Relaxed crystal structures

Ag3Po (Pmmn), relaxed in r2SCAN:
{"group": "Pmmn", "origin": 2, "cell": {"a": 4.749, "b": 6.093, "c": 5.973}, "sites": [["Ag", "2a", 0.25, 0.25, 0.2344], ["Ag", "4e", 0.25, -0.0087, 0.6409], ["Po", "2b", 0.25, 0.75, 0.1442]]}

Ag3Hg (Amm2), relaxed in r2SCAN:
{"group": "Amm2", "cell": {"a": 9.723, "b": 8.834, "c": 5.115}, "sites": [["Ag", "2a", 0, 0, 0], ["Ag", "4d", 0, 0.3294, 0.011], ["Hg", "2b", 0.5, 0, 0.9912], ["Ag", "4e", 0.5, 0.3309, 0.0003], ["Hg", "4c", 0.2436, 0, 0.3428], ["Ag", "8f", 0.2466, 0.3318, 0.3378]]}

Ag3Hg (P2/m), relaxed in r2SCAN:
{"group": "P2/m", "cell": {"a": 5.122, "b": 11.834, "c": 7.257, "beta": 89.95}, "sites": [["Ag", "1a", 0, 0, 0], ["Ag", "1b", 0, 0.5, 0], ["Ag", "2i", 0, 0.2465, 0], ["Ag", "2j", 0.5, 0.1272, 0], ["Ag", "2j", 0.5, 0.3744, 0], ["Hg", "2m", 0.3293, 0, 0.3261], ["Ag", "4o", 0.8319, 0.1238, 0.3306], ["Ag", "4o", 0.3319, 0.2485, 0.3301], ["Hg", "4o", 0.8281, 0.3704, 0.3276], ["Ag", "2n", 0.3325, 0.5, 0.3278]]}

Ag3Sb (P63/mmc), relaxed in r2SCAN:
{"group": "P6_3/mmc", "cell": {"a": 6.093, "c": 4.833}, "sites": [["Ag", "6h", 0.8392, 0.6784, 0.25], ["Sb", "2c", "1/3", "2/3", 0.25]]}

Ag3Sb (P63/mmc), relaxed in PBEsol:
{"group": "P6_3/mmc", "cell": {"a": 5.987, "c": 4.805}, "sites": [["Ag", "6h", 0.8384, 0.6768, 0.25], ["Sb", "2c", "1/3", "2/3", 0.25]]}

Ag3Sn (Amm2), relaxed in r2SCAN:
{"group": "Amm2", "cell": {"a": 9.699, "b": 9.004, "c": 5.218}, "sites": [["Ag", "2a", 0, 0, 0], ["Ag", "4d", 0, 0.3266, 0.0181], ["Sn", "2b", 0.5, 0, 0.9798], ["Ag", "4e", 0.5, 0.3287, -0.0066], ["Sn", "4c", 0.239, 0, 0.3515], ["Ag", "8f", 0.2452, 0.3301, 0.3421]]}

Ag3As (Pmmn), relaxed in r2SCAN:
{"group": "Pmmn", "origin": 2, "cell": {"a": 4.753, "b": 5.804, "c": 5.16}, "sites": [["Ag", "2a", 0.25, 0.25, 0.1545], ["Ag", "4e", 0.25, 0.0011, 0.6552], ["As", "2b", 0.25, 0.75, 0.1786]]}
